Relaxed structures: Pm-3m YPt3(100) on Pm-3m LaMg(100)

1 cell of YPt3(100) on 1 of LaMg(100), with [001] along [010]; the film is strained by −3.0% and −3.0% in the plane and +3.1% along its normal. The learned potential PET-MAD placed the film on the substrate, for up to three pairs of terminations. DFT then relaxed up to 6 Å on each side of the interface, with the rest of the substrate held and the rest of the film rigid, and the same atoms of each slab alone.

The interface (3 La, 3 Mg, 9 Pt and 3 Y atoms), relaxed in r2SCAN+rVV10:
18
Lattice="3.9634 0 0 0 3.9634 0 0 0 38.4" pbc="T T F"
Mg 1.984 1.974 7.674
La 0 3.959 9.649
Mg 1.984 1.979 11.633
La 0 3.961 13.646
Mg 1.98 1.98 15.529
La 3.958 3.962 17.83
Pt 3.957 1.978 19.909
Pt 1.975 3.959 19.909
Pt 1.975 1.977 22.024
Y 3.956 3.959 22.066
Pt 3.956 1.977 24.147
Pt 1.974 3.959 24.147
Pt 1.974 1.979 26.236
Y 3.956 3.958 26.271
Pt 3.956 1.977 28.386
Pt 1.973 3.959 28.387
Pt 1.972 1.975 30.35
Y 3.954 3.958 30.715

The strained slab of Pm-3m YPt3(100) alone (9 Pt and 3 Y atoms), relaxed in r2SCAN+rVV10:
12
Lattice="3.9634 0 0 0 3.9634 0 0 0 24" pbc="T T F"
Pt 3.951 1.976 6.646
Pt 1.969 3.958 6.646
Y 3.951 3.958 8.65
Pt 1.969 1.976 8.682
Pt 3.951 1.977 10.784
Pt 1.97 3.959 10.784
Pt 1.97 1.979 12.867
Y 3.952 3.958 12.902
Pt 3.952 1.977 15.017
Pt 1.968 3.959 15.018
Pt 1.968 1.975 16.981
Y 3.949 3.958 17.346

The interface (3 La, 3 Mg, 9 Pt and 3 Y atoms), relaxed in r2SCAN+rVV10:
18
Lattice="3.9634 0 0 0 3.9634 0 0 0 34.56" pbc="T T F"
La 3.96 3.962 6.521
Mg 1.98 1.981 8.366
La 3.959 0.001 10.334
Mg 1.978 1.984 12.379
La 3.961 0.003 14.426
Mg 1.98 1.985 15.724
Pt 1.98 0.003 17.276
Pt 3.962 1.985 17.276
Pt 3.962 0.004 19.409
Y 1.98 1.985 19.409
Pt 1.98 0.004 21.508
Pt 3.962 1.986 21.508
Pt 3.962 0.005 23.601
Y 1.981 1.984 23.635
Pt 1.981 0.003 25.75
Pt 3.96 1.986 25.751
Pt 3.96 0.002 27.715
Y 1.978 1.984 28.08
